Relaxed point defects in Re2Se3S (P-1)

Each is one defect in a periodic cell, named by the atoms that it adds and removes. Nearby atoms may have rearranged, and its site needn't be the most stable one. Unless it was free, the lattice is the bulk crystal's, which may come from another functional.

Re in place of one Se atom (Re17S8Se23, charge +1, atomic moments summing to 1.8 μB), loosely relaxed in r2SCAN+rVV10:
48
Lattice="7.0455 -3.5604 5.6109 8.5376 -2.9452 -5.5891 3.2052 9.2589 5.6095" pbc="T T T"
Se 9.575 -2.662 -3.519
Se 5.777 -0.325 -2.039
Re 11.168 -2.317 -1.642
Re 10.484 0.355 -1.322
S 8.479 1.845 -0.911
Se 9.012 -1.466 -0.632
S 5.084 -2.027 0.646
S 9.983 4.276 0.628
Se 13.438 -5.114 0.68
S 11.95 -2.094 0.685
Se 11.558 1.315 0.736
Se 4.666 1.368 0.689
Re 10.145 -0.564 1.434
Re 3.285 -0.501 1.379
Re 8.198 5.832 1.367
Re 11.262 -4.258 1.682
Re 9.365 2.114 1.668
Re 2.455 2.256 1.721
Se 14.705 0.152 2.003
Se 7.882 0.19 2.056
Se 7.303 3.483 2.117
Se 9.227 -2.892 2.173
Se 14.121 3.476 2.167
Re 16.078 -2.6 2.422
Se 4.65 -0.75 3.45
Se 9.541 5.606 3.442
Se 11.486 -0.783 3.505
Se 4.151 2.545 3.534
Se 2.783 5.707 3.468
Se 10.873 2.534 3.561
Re 16.265 0.535 3.909
Re 7.513 6.983 3.934
Re 9.434 0.566 3.955
Re 15.483 3.24 4.231
Re 8.626 3.284 4.216
Re 10.575 -3.111 4.253
Se 14.085 1.37 4.923
S 6.838 4.822 4.942
Se 5.336 7.842 4.943
S 8.761 -1.572 4.996
Se 7.267 1.36 4.994
S 13.692 4.777 4.97
Se 9.831 4.296 6.215
S 10.227 0.822 6.275
Re 8.487 2.395 6.988
Re 7.631 5.071 7.255
Se 13.004 3.047 7.649
Se 9.19 5.439 9.157

Re in place of one Se atom (Re17S8Se23, charge +3), loosely relaxed in r2SCAN+rVV10:
48
Lattice="7.0455 -3.5604 5.6109 8.5376 -2.9452 -5.5891 3.2052 9.2589 5.6095" pbc="T T T"
Se 9.596 -2.826 -3.521
Se 5.767 -0.321 -2.029
Re 11.118 -2.308 -1.628
Re 10.353 0.433 -1.279
Se 8.942 -1.432 -0.599
S 8.576 1.978 -0.573
Re 4.118 1.779 0.318
Se 13.483 -5.105 0.681
S 11.958 -2.105 0.664
S 5.117 -1.997 0.653
Se 11.585 1.304 0.739
S 10.062 4.336 0.682
Re 10.181 -0.584 1.437
Re 3.41 -0.377 1.358
Re 8.248 5.85 1.396
Re 11.29 -4.276 1.644
Re 9.405 2.164 1.719
Re 2.304 2.221 1.86
Se 9.204 -2.934 2.05
Se 7.94 0.221 2.09
Se 14.766 0.193 2.063
Se 14.174 3.456 2.14
Se 7.349 3.505 2.152
Se 15.948 -2.85 2.297
Se 4.67 -0.655 3.457
Se 11.642 -0.748 3.528
Se 4.05 2.578 3.548
Se 9.59 5.643 3.484
Se 2.752 5.691 3.517
Se 10.962 2.566 3.61
Re 7.528 6.963 3.949
Re 9.519 0.595 3.965
Re 16.315 0.559 3.973
Re 10.51 -3.266 4.101
Re 15.525 3.27 4.219
Re 8.699 3.29 4.251
Se 14.137 1.416 4.945
S 13.703 4.765 4.947
S 8.961 -1.551 5.016
Se 7.328 1.42 4.976
S 6.906 4.808 4.975
Se 5.348 7.766 4.98
S 10.367 0.747 6.311
Se 9.864 4.204 6.298
Re 8.462 2.345 7.029
Re 7.699 5.07 7.289
Se 13.03 3.025 7.646
Se 9.249 5.454 9.184

Re in place of one Se atom (Re17S8Se23, charge +5, atomic moments summing to 1.8 μB), loosely relaxed in r2SCAN+rVV10:
48
Lattice="7.0455 -3.5604 5.6109 8.5376 -2.9452 -5.5891 3.2052 9.2589 5.6095" pbc="T T T"
Se 9.458 -2.645 -3.491
Se 5.77 -0.129 -1.901
Re 11.099 -2.267 -1.655
Re 10.457 0.381 -1.32
S 8.617 1.959 -0.68
Se 8.965 -1.426 -0.606
S 5.169 -1.999 0.611
Se 13.479 -5.007 0.66
S 11.936 -2.029 0.676
Se 11.586 1.299 0.73
S 10.032 4.358 0.666
Re 5.229 0.319 0.895
Re 3.036 -0.663 1.406
Re 10.136 -0.541 1.443
Re 8.223 5.935 1.371
Re 2.631 2.03 1.484
Re 9.37 2.196 1.643
Re 11.309 -4.195 1.707
Se 7.84 0.289 1.975
Se 14.785 0.124 2.069
Se 7.325 3.583 2.128
Se 16.222 -2.998 2.167
Se 9.298 -2.86 2.206
Se 14.021 3.352 2.237
Se 4.677 -0.556 3.343
Se 4.111 2.578 3.391
Se 2.793 5.666 3.48
Se 9.531 5.715 3.454
Se 11.437 -0.72 3.609
Se 10.879 2.572 3.58
Re 9.379 0.638 3.93
Re 16.343 0.556 3.955
Re 7.489 7.114 3.961
Re 15.491 3.267 4.231
Re 8.651 3.36 4.23
Re 10.564 -2.973 4.591
S 8.676 -1.52 4.914
Se 14.144 1.404 4.947
Se 5.229 7.875 4.885
Se 7.236 1.515 4.958
S 13.758 4.835 5
S 6.862 4.918 4.978
S 10.287 0.744 6.208
Se 9.828 4.224 6.295
Re 8.493 2.326 7.001
Re 7.62 5.082 7.324
Se 13.031 3.107 7.647
Se 9.214 5.488 9.175

Re in place of one Se atom (Re17S8Se23, charge -1, atomic moments summing to 1.8 μB), relaxed in r2SCAN+rVV10:
48
Lattice="7.0455 -3.5604 5.6109 8.5376 -2.9452 -5.5891 3.2052 9.2589 5.6095" pbc="T T T"
Se 9.567 -2.67 -3.544
Se 5.779 -0.314 -2.04
Re 11.135 -2.32 -1.653
Re 10.364 0.366 -1.42
S 8.533 1.882 -0.753
Se 8.957 -1.471 -0.664
Se 13.436 -5.099 0.692
S 11.916 -2.085 0.674
S 5.098 -2.03 0.655
Se 11.487 1.308 0.683
Se 4.687 1.357 0.671
S 9.981 4.294 0.657
Re 10.105 -0.571 1.427
Re 3.292 -0.516 1.381
Re 8.199 5.84 1.394
Re 11.253 -4.255 1.685
Re 9.309 2.135 1.669
Re 2.48 2.222 1.704
Re 16.05 -2.741 2.096
Se 7.847 0.187 2.057
Se 14.684 0.177 2.058
Se 7.268 3.497 2.145
Se 9.213 -2.898 2.167
Se 14.111 3.477 2.18
Se 11.464 -0.78 3.486
Se 4.636 -0.739 3.466
Se 9.54 5.595 3.472
Se 2.747 5.698 3.473
Se 10.857 2.524 3.559
Se 4.093 2.57 3.559
Re 16.255 0.534 3.943
Re 9.413 0.566 3.947
Re 7.519 6.985 3.944
Re 10.572 -3.117 4.244
Re 15.474 3.248 4.248
Re 8.618 3.283 4.229
Se 5.337 7.834 4.948
S 8.752 -1.593 4.978
Se 7.212 1.33 4.972
Se 14.082 1.373 4.954
S 6.839 4.827 4.967
S 13.673 4.773 4.979
S 10.198 0.814 6.271
Se 9.828 4.265 6.256
Re 8.419 2.377 7.013
Re 7.629 5.082 7.282
Se 13.003 3.044 7.665
Se 9.183 5.437 9.182

Re in place of one Se atom (Re17S8Se23, charge -3), loosely relaxed in r2SCAN+rVV10:
48
Lattice="7.0455 -3.5604 5.6109 8.5376 -2.9452 -5.5891 3.2052 9.2589 5.6095" pbc="T T T"
Se 9.549 -2.663 -3.558
Se 5.799 -0.315 -2.028
Re 11.12 -2.325 -1.67
Re 10.323 0.364 -1.417
S 8.52 1.88 -0.767
Se 8.938 -1.483 -0.666
Se 13.456 -5.097 0.699
S 11.913 -2.091 0.658
S 5.115 -2.017 0.661
Se 11.492 1.298 0.665
Se 4.666 1.377 0.681
S 9.977 4.288 0.662
Re 10.101 -0.571 1.412
Re 3.286 -0.513 1.374
Re 8.201 5.841 1.399
Re 11.264 -4.257 1.686
Re 9.308 2.131 1.673
Re 2.435 2.262 1.704
Re 16.066 -2.66 1.994
Se 7.847 0.184 2.058
Se 14.659 0.185 2.086
Se 9.22 -2.899 2.168
Se 7.259 3.486 2.153
Se 14.096 3.474 2.185
Se 11.475 -0.788 3.466
Se 4.628 -0.733 3.46
Se 9.538 5.574 3.484
Se 2.761 5.709 3.493
Se 10.859 2.521 3.567
Se 4.056 2.586 3.559
Re 9.431 0.55 3.937
Re 16.258 0.543 3.944
Re 7.526 6.986 3.949
Re 10.582 -3.122 4.244
Re 8.625 3.276 4.238
Re 15.475 3.253 4.247
Se 5.341 7.828 4.945
S 8.757 -1.597 4.963
Se 7.211 1.243 4.992
Se 14.086 1.374 4.953
S 6.85 4.827 4.981
S 13.675 4.771 4.983
S 10.258 0.829 6.262
Se 9.842 4.26 6.265
Re 8.422 2.333 7.065
Re 7.63 5.106 7.297
Se 13.007 3.043 7.671
Se 9.189 5.448 9.182

Re in place of one Se atom (Re17S8Se23, charge +4, atomic moments summing to 2.7 μB), loosely relaxed in r2SCAN+rVV10:
48
Lattice="7.0455 -3.5604 5.6109 8.5376 -2.9452 -5.5891 3.2052 9.2589 5.6095" pbc="T T T"
Se 9.467 -2.632 -3.499
Se 5.763 -0.142 -1.93
Re 11.109 -2.264 -1.663
Re 10.432 0.394 -1.338
S 8.602 1.954 -0.667
Se 8.975 -1.432 -0.609
S 5.101 -1.986 0.62
Se 13.477 -5.021 0.652
S 11.94 -2.035 0.675
Se 11.587 1.283 0.722
S 10.044 4.359 0.67
Re 5.274 0.344 0.936
Re 3.077 -0.641 1.424
Re 10.142 -0.545 1.446
Re 8.228 5.928 1.376
Re 2.581 2.075 1.479
Re 11.302 -4.201 1.688
Re 9.379 2.201 1.652
Se 7.849 0.294 1.979
Se 14.772 0.123 2.08
Se 7.327 3.578 2.13
Se 16.184 -2.983 2.155
Se 9.307 -2.858 2.221
Se 14.037 3.361 2.219
Se 4.7 -0.56 3.366
Se 4.105 2.562 3.379
Se 2.786 5.664 3.474
Se 9.535 5.714 3.462
Se 11.446 -0.717 3.619
Se 10.887 2.571 3.583
Re 9.384 0.637 3.932
Re 7.487 7.107 3.942
Re 16.336 0.546 3.962
Re 15.487 3.255 4.22
Re 8.654 3.359 4.231
Re 10.588 -2.971 4.621
S 8.665 -1.526 4.895
Se 5.253 7.889 4.896
Se 14.143 1.401 4.952
Se 7.237 1.517 4.954
S 13.751 4.827 4.982
S 6.861 4.908 4.976
S 10.276 0.753 6.214
Se 9.826 4.228 6.296
Re 8.481 2.33 6.998
Re 7.627 5.057 7.323
Se 13.026 3.108 7.639
Se 9.215 5.47 9.176

Re in place of one Se atom (Re17S8Se23, charge -2, atomic moments summing to 0.9 μB), loosely relaxed in r2SCAN+rVV10:
48
Lattice="7.0455 -3.5604 5.6109 8.5376 -2.9452 -5.5891 3.2052 9.2589 5.6095" pbc="T T T"
Se 9.558 -2.66 -3.557
Se 5.786 -0.314 -2.038
Re 11.124 -2.317 -1.668
Re 10.355 0.367 -1.411
Se 8.944 -1.467 -0.675
S 8.529 1.882 -0.735
Se 13.437 -5.097 0.693
S 11.91 -2.088 0.661
S 5.113 -2.024 0.657
Se 11.483 1.301 0.677
Se 4.679 1.365 0.672
S 9.979 4.294 0.664
Re 10.101 -0.572 1.415
Re 3.29 -0.517 1.374
Re 8.198 5.84 1.398
Re 11.254 -4.256 1.683
Re 9.306 2.134 1.674
Re 2.465 2.242 1.696
Re 16.067 -2.657 2.035
Se 7.846 0.186 2.061
Se 14.659 0.173 2.083
Se 9.213 -2.899 2.165
Se 7.264 3.49 2.156
Se 14.099 3.473 2.179
Se 11.465 -0.784 3.471
Se 4.627 -0.738 3.464
Se 4.079 2.575 3.549
Se 9.538 5.583 3.478
Se 2.758 5.696 3.501
Se 10.866 2.52 3.565
Re 16.254 0.536 3.947
Re 9.419 0.563 3.943
Re 7.524 6.984 3.944
Re 10.573 -3.117 4.241
Re 15.468 3.249 4.246
Re 8.63 3.277 4.231
Se 5.343 7.829 4.947
S 8.76 -1.59 4.97
Se 7.2 1.279 4.968
Se 14.081 1.372 4.954
S 6.851 4.824 4.976
S 13.665 4.772 4.977
S 10.259 0.827 6.262
Se 9.839 4.255 6.267
Re 8.428 2.333 7.061
Re 7.627 5.096 7.292
Se 13.003 3.042 7.667
Se 9.182 5.441 9.181

Re in place of one S atom (Re17S7Se24, charge +1, atomic moments summing to 1.7 μB), relaxed in r2SCAN+rVV10:
48
Lattice="7.0455 -3.5604 5.6109 8.5376 -2.9452 -5.5891 3.2052 9.2589 5.6095" pbc="T T T"
Se 9.611 -2.76 -3.502
Se 5.799 -0.297 -2.016
Re 11.187 -2.34 -1.619
Re 10.387 0.392 -1.359
S 8.602 1.932 -0.657
Se 9.01 -1.482 -0.631
S 10.035 4.334 0.649
Se 13.475 -5.084 0.689
S 11.974 -2.07 0.693
S 5.124 -2.037 0.65
Se 11.552 1.332 0.68
Se 4.726 1.359 0.703
Re 3.329 -0.521 1.4
Re 10.16 -0.53 1.403
Re 8.239 5.872 1.387
Re 11.296 -4.232 1.694
Re 2.54 2.168 1.734
Re 9.372 2.181 1.666
Se 7.909 0.214 2.03
Se 16.096 -2.949 2.145
Se 14.689 0.19 2.1
Se 7.319 3.543 2.124
Se 9.254 -2.865 2.171
Se 14.155 3.476 2.18
Se 2.804 5.634 3.382
Se 4.688 -0.743 3.473
Se 11.496 -0.739 3.492
Se 9.574 5.652 3.47
Se 4.112 2.565 3.609
Se 10.913 2.576 3.59
Re 16.325 0.521 3.937
Re 7.536 7.011 3.947
Re 9.423 0.655 3.979
Re 15.526 3.245 4.247
Re 8.643 3.329 4.208
Re 10.599 -3.08 4.258
Se 7.202 1.467 4.878
S 8.835 -1.515 5.015
Se 14.147 1.376 4.953
S 13.724 4.768 4.995
S 6.849 4.852 4.954
Se 5.363 7.867 4.95
Se 9.808 4.218 6.255
Re 10.276 0.825 6.395
Re 8.375 2.351 6.892
Re 7.643 5.067 7.278
Se 13.033 3.074 7.657
Se 9.229 5.435 9.149

Re in place of one S atom (Re17S7Se24, charge +3), relaxed in r2SCAN+rVV10:
48
Lattice="7.0455 -3.5604 5.6109 8.5376 -2.9452 -5.5891 3.2052 9.2589 5.6095" pbc="T T T"
Se 9.634 -2.808 -3.496
Se 5.827 -0.28 -2.018
Re 11.191 -2.357 -1.601
Re 10.384 0.374 -1.336
S 8.596 1.937 -0.66
Se 8.983 -1.519 -0.649
Se 13.494 -5.095 0.696
S 11.972 -2.064 0.7
S 5.151 -2.045 0.674
Se 11.553 1.34 0.676
Se 4.751 1.38 0.722
S 10.038 4.332 0.656
Re 10.12 -0.52 1.347
Re 3.358 -0.513 1.394
Re 8.25 5.873 1.403
Re 11.317 -4.223 1.705
Re 9.372 2.181 1.655
Re 2.543 2.145 1.775
Se 7.866 0.2 1.976
Se 14.698 0.201 2.102
Se 7.315 3.541 2.128
Se 16.073 -2.969 2.188
Se 9.261 -2.868 2.166
Se 14.18 3.474 2.174
Se 11.481 -0.696 3.429
Se 2.794 5.62 3.392
Se 4.7 -0.735 3.49
Se 9.583 5.648 3.487
Se 4.111 2.572 3.615
Se 10.892 2.603 3.605
Re 16.333 0.518 3.944
Re 9.346 0.694 3.921
Re 7.554 7.036 3.97
Re 15.544 3.239 4.245
Re 8.625 3.326 4.233
Re 10.636 -3.04 4.256
Se 7.122 1.492 4.857
Se 5.378 7.916 4.937
S 8.948 -1.43 5.046
Se 14.15 1.389 4.956
S 13.741 4.752 5.001
S 6.853 4.879 4.96
Re 10.086 0.71 6.266
Se 9.824 4.164 6.281
Re 8.363 2.285 6.888
Re 7.668 5.062 7.283
Se 13.054 3.08 7.677
Se 9.251 5.429 9.16

Re in place of one S atom (Re17S7Se24, charge -1), loosely relaxed in r2SCAN+rVV10:
48
Lattice="7.0455 -3.5604 5.6109 8.5376 -2.9452 -5.5891 3.2052 9.2589 5.6095" pbc="T T T"
Se 9.617 -2.698 -3.543
Se 5.814 -0.308 -2.019
Re 11.18 -2.327 -1.641
Re 10.367 0.401 -1.351
Se 8.986 -1.484 -0.662
S 8.585 1.942 -0.637
Se 13.475 -5.088 0.688
S 11.969 -2.082 0.677
S 5.14 -2.028 0.664
Se 11.543 1.314 0.687
Se 4.746 1.39 0.688
S 10.047 4.331 0.667
Re 10.15 -0.56 1.366
Re 3.343 -0.482 1.398
Re 8.242 5.864 1.401
Re 11.299 -4.244 1.696
Re 9.364 2.161 1.669
Re 2.557 2.255 1.707
Se 7.875 0.208 1.992
Se 14.665 0.205 2.088
Se 16.051 -2.951 2.174
Se 9.26 -2.879 2.175
Se 7.331 3.537 2.151
Se 14.17 3.506 2.171
Se 11.526 -0.768 3.446
Se 4.686 -0.73 3.476
Se 9.584 5.629 3.481
Se 2.78 5.665 3.453
Se 10.948 2.523 3.607
Se 4.095 2.591 3.607
Re 9.469 0.579 3.938
Re 16.276 0.542 3.968
Re 7.557 7 3.959
Re 8.667 3.286 4.235
Re 10.619 -3.089 4.255
Re 15.517 3.257 4.251
Se 7.215 1.441 4.882
S 8.865 -1.532 5.001
Se 14.115 1.396 4.963
S 6.874 4.835 4.967
S 13.716 4.78 4.988
Se 5.38 7.865 4.961
Re 10.177 0.946 6.238
Se 9.828 4.184 6.284
Re 8.395 2.296 6.96
Re 7.643 5.073 7.295
Se 13.036 3.057 7.682
Se 9.219 5.423 9.175

Re in place of one S atom (Re17S7Se24, charge -3), loosely relaxed in r2SCAN+rVV10:
48
Lattice="7.0455 -3.5604 5.6109 8.5376 -2.9452 -5.5891 3.2052 9.2589 5.6095" pbc="T T T"
Se 9.597 -2.713 -3.558
Se 5.804 -0.316 -2.024
Re 11.159 -2.341 -1.643
Re 10.376 0.401 -1.357
Se 8.977 -1.473 -0.664
S 8.597 1.939 -0.632
Se 13.473 -5.083 0.692
S 11.958 -2.086 0.667
S 5.132 -2.013 0.653
Se 11.541 1.309 0.687
Se 4.723 1.39 0.679
S 10.049 4.334 0.674
Re 10.147 -0.561 1.369
Re 3.32 -0.495 1.396
Re 8.232 5.863 1.397
Re 11.287 -4.246 1.691
Re 9.37 2.16 1.677
Re 2.541 2.26 1.681
Se 7.88 0.208 2.017
Se 14.697 0.206 2.091
Se 9.25 -2.883 2.168
Se 16.058 -2.92 2.168
Se 7.334 3.533 2.158
Se 14.144 3.476 2.17
Se 11.521 -0.781 3.453
Se 4.67 -0.734 3.473
Se 9.576 5.636 3.489
Se 2.823 5.674 3.453
Se 4.089 2.578 3.599
Se 10.959 2.566 3.612
Re 7.535 6.996 3.948
Re 16.301 0.539 3.964
Re 9.502 0.58 3.997
Re 10.602 -3.103 4.244
Re 8.685 3.287 4.233
Re 15.503 3.253 4.251
Se 7.243 1.447 4.912
Se 14.123 1.358 4.949
S 8.804 -1.575 4.982
S 6.877 4.84 4.976
S 13.7 4.766 4.986
Se 5.368 7.841 4.959
Re 10.215 0.904 6.272
Se 9.843 4.291 6.255
Re 8.494 2.316 6.949
Re 7.65 5.109 7.312
Se 13.013 3.051 7.663
Se 9.222 5.442 9.189

Re in place of one S atom (Re17S7Se24, charge -2, atomic moments summing to 0.9 μB), loosely relaxed in r2SCAN+rVV10:
48
Lattice="7.0455 -3.5604 5.6109 8.5376 -2.9452 -5.5891 3.2052 9.2589 5.6095" pbc="T T T"
Se 9.604 -2.715 -3.543
Se 5.812 -0.308 -2.022
Re 11.168 -2.334 -1.643
Re 10.37 0.4 -1.358
Se 8.981 -1.478 -0.659
S 8.588 1.936 -0.636
Se 13.47 -5.088 0.687
S 11.963 -2.083 0.672
S 5.139 -2.022 0.658
Se 11.541 1.316 0.682
Se 4.737 1.385 0.688
S 10.041 4.33 0.665
Re 10.15 -0.558 1.369
Re 3.332 -0.495 1.394
Re 8.234 5.864 1.398
Re 11.293 -4.245 1.693
Re 2.545 2.228 1.707
Re 9.367 2.159 1.672
Se 7.877 0.208 2.006
Se 14.675 0.201 2.087
Se 9.256 -2.877 2.174
Se 16.063 -2.94 2.166
Se 7.332 3.534 2.159
Se 14.147 3.49 2.171
Se 11.525 -0.769 3.45
Se 2.804 5.668 3.449
Se 4.673 -0.735 3.472
Se 9.58 5.632 3.48
Se 10.952 2.541 3.606
Se 4.092 2.583 3.597
Re 16.285 0.537 3.961
Re 9.492 0.592 3.955
Re 7.549 7.001 3.953
Re 8.679 3.29 4.239
Re 15.503 3.253 4.248
Re 10.615 -3.093 4.251
Se 7.234 1.446 4.898
S 8.851 -1.536 4.997
Se 14.119 1.377 4.956
S 6.876 4.84 4.968
S 13.704 4.773 4.99
Se 5.373 7.858 4.956
Re 10.218 0.929 6.285
Se 9.837 4.239 6.273
Re 8.443 2.319 6.953
Re 7.637 5.093 7.301
Se 13.025 3.054 7.675
Se 9.214 5.431 9.178

Se in place of one Re atom (Re15S8Se25, charge +1, atomic moments summing to 1.8 μB), relaxed in r2SCAN+rVV10:
48
Lattice="7.0455 -3.5604 5.6109 8.5376 -2.9452 -5.5891 3.2052 9.2589 5.6095" pbc="T T T"
Se 9.788 -2.662 -3.432
Se 5.769 -0.296 -2.042
Re 10.311 0.53 -1.376
Re 11.053 -2.068 -1.317
Se 8.79 -1.313 -0.746
S 8.498 1.992 -0.634
S 5.243 -2.146 0.615
Se 13.454 -5.118 0.683
Se 4.602 1.34 0.656
Se 11.526 1.363 0.659
S 10.01 4.326 0.65
S 12.102 -2.109 0.788
Re 10.161 -0.596 1.214
Se 3.457 -0.882 1.375
Re 8.209 5.851 1.38
Re 11.272 -4.26 1.672
Re 9.354 2.147 1.673
Re 2.517 2.335 1.758
Se 9.2 -2.892 2.025
Se 7.942 0.162 2.049
Se 16.007 -2.913 2.149
Se 14.699 0.157 2.05
Se 14.081 3.332 2.153
Se 7.305 3.498 2.153
Se 9.57 5.632 3.448
Se 2.714 5.747 3.445
Se 11.481 -0.746 3.459
Se 4.557 -0.628 3.536
Se 10.916 2.546 3.558
Se 4.054 2.714 3.645
Re 9.46 0.592 3.942
Re 7.514 6.995 3.912
Re 16.243 0.571 3.95
Re 10.55 -3.072 4.055
Re 8.666 3.294 4.222
Re 15.445 3.294 4.245
Se 5.306 7.865 4.806
Se 7.263 1.434 4.929
Se 14.065 1.409 4.948
S 6.855 4.821 4.938
S 8.793 -1.564 4.976
S 13.641 4.859 5.013
S 10.238 0.847 6.259
Se 9.829 4.202 6.272
Re 8.41 2.36 6.972
Re 7.642 5.036 7.266
Se 13.005 3.042 7.636
Se 9.161 5.474 9.175

Se in place of one Re atom (Re15S8Se25, charge +3), loosely relaxed in r2SCAN+rVV10:
48
Lattice="7.0455 -3.5604 5.6109 8.5376 -2.9452 -5.5891 3.2052 9.2589 5.6095" pbc="T T T"
Se 9.915 -2.664 -3.472
Se 5.726 -0.311 -2.002
Re 10.318 0.529 -1.371
Re 11.065 -2.083 -1.321
Se 8.788 -1.311 -0.775
S 8.501 1.99 -0.628
S 5.299 -2.205 0.599
Se 4.544 1.403 0.631
Se 13.461 -5.137 0.715
Se 11.525 1.35 0.669
S 10.011 4.321 0.663
S 12.093 -2.116 0.805
Re 10.153 -0.62 1.189
Se 3.638 -0.878 1.418
Re 8.205 5.848 1.397
Re 11.261 -4.262 1.698
Re 9.352 2.129 1.681
Re 2.504 2.346 1.751
Se 9.205 -2.882 2.039
Se 7.936 0.145 2.045
Se 14.7 0.155 2.071
Se 14.123 3.335 2.127
Se 16.009 -2.893 2.163
Se 7.31 3.483 2.155
Se 11.439 -0.787 3.464
Se 9.578 5.613 3.452
Se 2.713 5.752 3.452
Se 4.59 -0.629 3.578
Se 10.918 2.527 3.561
Se 4.055 2.712 3.647
Re 9.443 0.581 3.95
Re 7.512 6.957 3.929
Re 16.251 0.572 3.963
Re 10.474 -3.156 4.117
Re 8.671 3.279 4.225
Re 15.448 3.3 4.252
Se 5.265 7.81 4.756
Se 7.254 1.431 4.935
S 6.862 4.794 4.949
S 8.736 -1.582 4.986
Se 14.068 1.413 4.956
S 13.638 4.858 5.024
S 10.221 0.845 6.258
Se 9.844 4.189 6.273
Re 8.405 2.366 6.977
Re 7.66 5.026 7.281
Se 12.993 3.041 7.632
Se 9.172 5.478 9.194

Se in place of one Re atom (Re15S8Se25, charge -1, atomic moments summing to 1.8 μB), loosely relaxed in r2SCAN+rVV10:
48
Lattice="7.0455 -3.5604 5.6109 8.5376 -2.9452 -5.5891 3.2052 9.2589 5.6095" pbc="T T T"
Se 9.748 -2.642 -3.474
Se 5.784 -0.352 -2.026
Re 11.143 -2.205 -1.486
Re 10.352 0.457 -1.315
Se 8.932 -1.397 -0.614
S 8.533 1.955 -0.607
Se 13.442 -5.078 0.644
S 5.195 -2.173 0.561
S 10.018 4.33 0.65
Se 11.53 1.341 0.731
Se 4.749 1.557 0.686
S 11.976 -2.055 0.778
Se 3.393 -0.763 0.997
Re 10.141 -0.531 1.443
Re 8.225 5.856 1.362
Re 11.272 -4.245 1.684
Re 9.343 2.17 1.708
Re 2.564 2.332 1.767
Se 14.702 0.129 2.06
Se 7.888 0.21 2.094
Se 9.226 -2.882 2.167
Se 16.05 -2.937 2.207
Se 14.049 3.345 2.17
Se 7.298 3.523 2.151
Se 4.558 -0.683 3.408
Se 9.569 5.618 3.442
Se 11.488 -0.792 3.539
Se 2.716 5.711 3.474
Se 10.903 2.545 3.599
Se 4.094 2.651 3.672
Re 7.499 6.948 3.87
Re 16.25 0.549 3.953
Re 9.455 0.584 3.98
Re 10.593 -3.134 4.209
Re 8.642 3.29 4.232
Re 15.441 3.276 4.214
Se 5.198 7.728 4.695
S 6.822 4.793 4.934
S 8.821 -1.587 5.032
Se 7.268 1.411 4.964
Se 14.079 1.388 4.951
S 13.676 4.836 4.994
S 10.25 0.87 6.288
Se 9.795 4.217 6.275
Re 8.421 2.348 7.003
Re 7.604 5.038 7.264
Se 13.012 3.042 7.576
Se 9.149 5.468 9.155

Se in place of one Re atom (Re15S8Se25, charge -3), relaxed in r2SCAN+rVV10:
48
Lattice="7.0455 -3.5604 5.6109 8.5376 -2.9452 -5.5891 3.2052 9.2589 5.6095" pbc="T T T"
Se 9.293 -2.533 -3.441
Se 5.827 -0.319 -2.066
Re 11.098 -2.294 -1.587
Re 10.341 0.426 -1.379
Se 8.939 -1.446 -0.66
S 8.546 1.938 -0.64
S 5.172 -2.089 0.63
Se 4.72 1.312 0.604
S 10.01 4.319 0.646
Se 13.446 -5.121 0.67
S 11.928 -2.072 0.673
Se 11.531 1.337 0.669
Re 10.121 -0.522 1.368
Re 8.207 5.827 1.375
Re 11.269 -4.257 1.671
Re 9.354 2.169 1.678
Re 2.473 2.254 1.691
Se 3.228 -0.377 1.807
Se 7.882 0.22 2.041
Se 14.74 0.163 2.021
Se 9.203 -2.888 2.092
Se 16.035 -2.923 2.154
Se 14.11 3.376 2.168
Se 7.293 3.509 2.155
Se 11.497 -0.759 3.436
Se 9.577 5.614 3.442
Se 2.733 5.687 3.456
Se 10.911 2.532 3.579
Se 4.043 2.588 3.565
Se 4.823 -0.719 3.681
Re 16.264 0.523 3.937
Re 9.446 0.577 3.939
Re 7.544 7.003 3.955
Re 10.639 -3.063 4.068
Re 15.478 3.214 4.243
Re 8.666 3.293 4.222
Se 5.346 7.894 4.83
S 8.809 -1.598 4.944
Se 7.272 1.429 4.94
Se 14.076 1.356 4.944
S 6.874 4.84 4.952
S 13.677 4.761 4.967
S 10.242 0.78 6.26
Se 9.842 4.206 6.262
Re 8.446 2.336 6.979
Re 7.662 5.066 7.257
Se 13.021 3.057 7.69
Se 9.195 5.432 9.172

Se in place of one Re atom (Re15S8Se25, charge +2, atomic moments summing to 1 μB), loosely relaxed in r2SCAN+rVV10:
48
Lattice="7.0455 -3.5604 5.6109 8.5376 -2.9452 -5.5891 3.2052 9.2589 5.6095" pbc="T T T"
Se 9.863 -2.65 -3.438
Se 5.766 -0.298 -2.025
Re 10.329 0.533 -1.375
Re 11.077 -2.07 -1.316
Se 8.805 -1.304 -0.763
S 8.509 1.984 -0.627
S 5.215 -2.174 0.623
Se 13.469 -5.124 0.702
Se 4.479 1.198 0.703
Se 11.533 1.36 0.662
S 10.021 4.325 0.659
S 12.108 -2.114 0.793
Re 10.173 -0.612 1.198
Se 3.401 -0.971 1.415
Re 8.212 5.85 1.389
Re 11.281 -4.26 1.679
Re 9.362 2.14 1.681
Re 2.523 2.348 1.749
Se 9.197 -2.902 2.01
Se 7.956 0.147 2.05
Se 14.707 0.13 2.07
Se 16.014 -2.906 2.157
Se 14.071 3.254 2.192
Se 7.314 3.485 2.151
Se 2.72 5.751 3.439
Se 11.479 -0.739 3.456
Se 4.544 -0.647 3.533
Se 9.572 5.628 3.457
Se 10.918 2.556 3.567
Se 4.069 2.715 3.638
Re 7.514 6.995 3.927
Re 10.542 -3.067 4.045
Re 9.46 0.602 3.951
Re 16.257 0.562 3.959
Re 8.667 3.292 4.227
Re 15.457 3.281 4.267
Se 5.323 7.876 4.824
Se 7.258 1.429 4.927
S 6.858 4.812 4.947
S 8.783 -1.552 4.968
Se 14.079 1.393 4.969
S 13.651 4.857 5.019
S 10.243 0.847 6.263
Se 9.836 4.199 6.274
Re 8.408 2.361 6.965
Re 7.646 5.021 7.279
Se 13.011 3.044 7.64
Se 9.169 5.474 9.181
